Relaxed surfaces of ThIr (Cmcm)

Miller indices refer to the conventional cell with roughly a = 3.9 Å, b = 11.1 Å, c = 4.3 Å. A slab's termination, or an adsorbate's site, needn't be the most stable one. Unless it was free, the lattice is the bulk crystal's, which may come from another functional.

A (010) slab (4 Ir and 4 Th atoms), relaxed in RPBE:
8
Lattice="3.9515 0 0 0 4.2286 0 0 0 24.8676" pbc="T T F"
Ir 0 1.057 8.011
Th 1.976 3.171 8.277
Th 0 1.057 10.846
Ir 1.976 3.171 11.274
Ir 1.976 1.057 13.594
Th 0 3.171 14.022
Th 1.976 1.057 16.591
Ir 0 3.171 16.856

A (010) slab with C added as an adsorbate (1 C, 8 Ir and 8 Th atoms), relaxed in RPBE with the first 10 atoms held:
17
Lattice="3.9515 4.2286 0 -3.9515 4.2286 0 0 0 24.8676" pbc="T T F"
Ir 0 1.057 6.761
Ir 0 5.286 6.761
Th -1.976 3.171 7.027
Th 1.976 3.171 7.027
Th 0 1.057 9.596
Th 0 5.286 9.596
Ir -1.976 3.171 10.024
Ir 1.976 3.171 10.024
Ir -1.976 5.286 12.344
Ir 1.976 5.286 12.344
Th -0.039 3.172 12.764
Th 0.039 7.4 12.764
Th 1.976 5.045 15.453
Th -1.976 5.527 15.453
Ir -0.174 3.172 15.696
Ir 0.174 7.4 15.696
C -1.976 3.172 16.504
